Relaxed structures from a DFT study of the aqueous cleavage of the Si-O bond of Si(OH)3-OSiH3 (a cluster model of SiO2) by HF with H3PO4; 3 further explicit waters, its parts already together

They can include metastable forms and fragments. Learned potentials proposed many of the starting structures.

The reactants' complex (1 F, 16 H, 11 O, 1 P and 2 Si atoms, singlet), relaxed in B3LYP-D4 in a continuum of water:
31
pbc="F F F"
O -0.916 -2.439 0.965
Si 0.185 -1.528 1.73
O 0.756 -2.505 2.91
O 1.375 -1.01 0.715
O -0.413 -0.16 2.359
Si -1.593 0.971 2.531
F -1.718 -1.455 -1.286
O -1.193 0.985 -0.944
P 0.196 1.5 -1.461
O 1.211 1.416 -0.26
O 0.039 3.023 -1.736
O 0.665 0.785 -2.688
O 0.222 -1.733 -2.748
O -0.52 4.598 0.225
O 2.132 -2.749 -1.233
H -1.276 -2.1 0.099
H 1.395 -2.149 3.545
H 1.73 -1.649 0.047
H -1.921 1.085 3.972
H -1.095 2.275 2.041
H -2.803 0.572 1.775
H -0.631 -1.714 -2.145
H -1.422 0.001 -1.086
H 1.32 0.491 0.127
H -0.198 3.629 -0.949
H 0.475 -0.74 -2.808
H 0.952 -2.178 -2.216
H -1.366 5.052 0.083
H -0.65 4.079 1.037
H 2.036 -3.688 -1.001
H 3.027 -2.662 -1.601

The products' complex (1 F, 16 H, 11 O, 1 P and 2 Si atoms, singlet), relaxed in B3LYP-D4 in a continuum of water:
31
pbc="F F F"
O -0.443 0.754 1.837
Si 0.524 1.941 1.302
O -0.221 2.837 0.192
O 1.92 1.247 0.812
O -0.429 1.63 -2.15
Si 0.73 1.844 -3.318
F 0.856 2.95 2.509
O -0.901 -0.853 -1.529
P -1.991 -1.353 -0.611
O -3.326 -1.677 -1.426
O -1.675 -2.602 0.169
O -2.473 -0.178 0.351
O 0.649 -2.762 1.127
O 1.644 -1.19 -0.594
O 0.482 -1.276 3.323
H -1.744 0.191 0.921
H -0.349 2.435 -0.714
H 2.645 1.798 0.475
H 2.041 1.306 -2.874
H 0.333 1.164 -4.576
H 0.839 3.304 -3.538
H 1.319 -1.102 3.785
H -0.67 0.681 -1.909
H -3.596 -0.981 -2.05
H -0.331 -2.747 0.762
H 1.158 -2.142 0.461
H 0.627 -2.272 2.002
H 0.769 -1.031 -1.031
H 1.844 -0.347 -0.135
H -0.131 -1.597 4.005
H -0.097 0.028 2.424

An intermediate (1 F, 16 H, 11 O, 1 P and 2 Si atoms, singlet), relaxed in B3LYP-D4 in a continuum of water:
31
pbc="F F F"
O -0.434 0.761 0.915
Si 0.875 1.503 0.146
O 2.054 0.538 -0.58
O 0.976 3.17 0.105
O -0.069 1.529 -1.366
Si -0.846 2.77 -2.125
F 1.78 1.423 1.602
O -0.664 -0.833 -2.119
P -1.693 -1.559 -1.19
O -2.899 -2.038 -2.095
O -1.127 -2.771 -0.532
O -2.285 -0.491 -0.219
O 0.517 -2.666 1.43
O 2.703 -1.831 0.486
O -0.192 -0.81 3.17
H -1.556 0.069 0.277
H 1.907 0.387 -1.525
H 1.449 3.563 0.852
H 0.105 3.725 -2.744
H -1.665 2.156 -3.2
H -1.748 3.505 -1.204
H 0.476 -0.669 3.862
H -0.428 0.137 -1.864
H -3.323 -1.341 -2.626
H -0.153 -2.689 0.656
H 1.431 -2.326 1.055
H 0.205 -1.991 2.109
H 3.376 -1.704 1.173
H 2.521 -0.925 0.112
H -1.028 -0.954 3.642
H -0.267 0.363 1.797

An intermediate (1 F, 16 H, 11 O, 1 P and 2 Si atoms, singlet), relaxed in B3LYP-D4 in a continuum of water:
31
pbc="F F F"
O 0.086 0.723 1.729
Si 0.637 1.863 0.66
O 1.705 1.347 -0.529
O -0.052 3.369 0.592
O -0.744 1.413 -0.579
Si -2.033 2.393 -1.078
F 1.877 2.332 1.702
O 0.13 -2.337 -3.38
P 0.418 -1.679 -1.956
O 1.555 -0.621 -2.277
O -0.806 -0.939 -1.447
O 0.916 -2.803 -1.091
O -1.707 -1.326 1.053
O 0.344 -2.888 1.358
O 1.854 -1.181 2.525
H -0.67 0.148 1.484
H 1.61 0.14 -1.622
H 0.358 4.05 1.146
H -2.833 1.501 -1.948
H -2.833 2.814 0.087
H -1.538 3.544 -1.856
H 2.636 1.407 -0.263
H -0.206 -1.718 -4.051
H -0.536 -2.386 1.367
H -0.739 0.445 -0.965
H -1.578 -1.268 0.073
H -2.643 -1.521 1.211
H 0.621 -2.878 0.351
H 1.001 -2.275 1.861
H 1.898 -1.27 3.49
H 1.271 -0.399 2.351
